Relaxed crystal structures

Ag3VS4 (Pmn21), relaxed in r2SCAN:
{"group": "Pmn2_1", "cell": {"a": 7.732, "b": 6.821, "c": 6.696}, "sites": [["Ag", "4b", 0.249, 0.3225, 0.995], ["Ag", "2a", 0, 0.15, 0.4887], ["V", "2a", 0, 0.8221, -0.0259], ["S", "2a", 0, 0.8239, 0.2954], ["S", "2a", 0, 0.12, 0.8623], ["S", "4b", 0.2689, 0.3281, 0.3675]]}

Ag3VS4 (I-42m), relaxed in r2SCAN:
{"group": "I-42m", "cell": {"a": 5.683, "c": 10.983}, "sites": [["V", "2a", 0, 0, 0], ["Ag", "2b", 0, 0, 0.5], ["Ag", "4d", 0, 0.5, 0.25], ["S", "8i", 0.2214, 0.2214, 0.1128]]}

Ag3NbS4 (I-42m), relaxed in r2SCAN:
{"group": "I-42m", "cell": {"a": 5.775, "c": 11.264}, "sites": [["Nb", "2a", 0, 0, 0], ["Ag", "2b", 0, 0, 0.5], ["Ag", "4d", 0, 0.5, 0.25], ["S", "8i", 0.2304, 0.2304, 0.1171]]}

Ag3NbS4 (P-43m), relaxed in r2SCAN:
{"group": "P-43m", "cell": {"a": 5.731}, "sites": [["Nb", "1a", 0, 0, 0], ["Ag", "3c", 0, 0.5, 0.5], ["S", "4e", 0.2317, 0.2317, 0.2317]]}
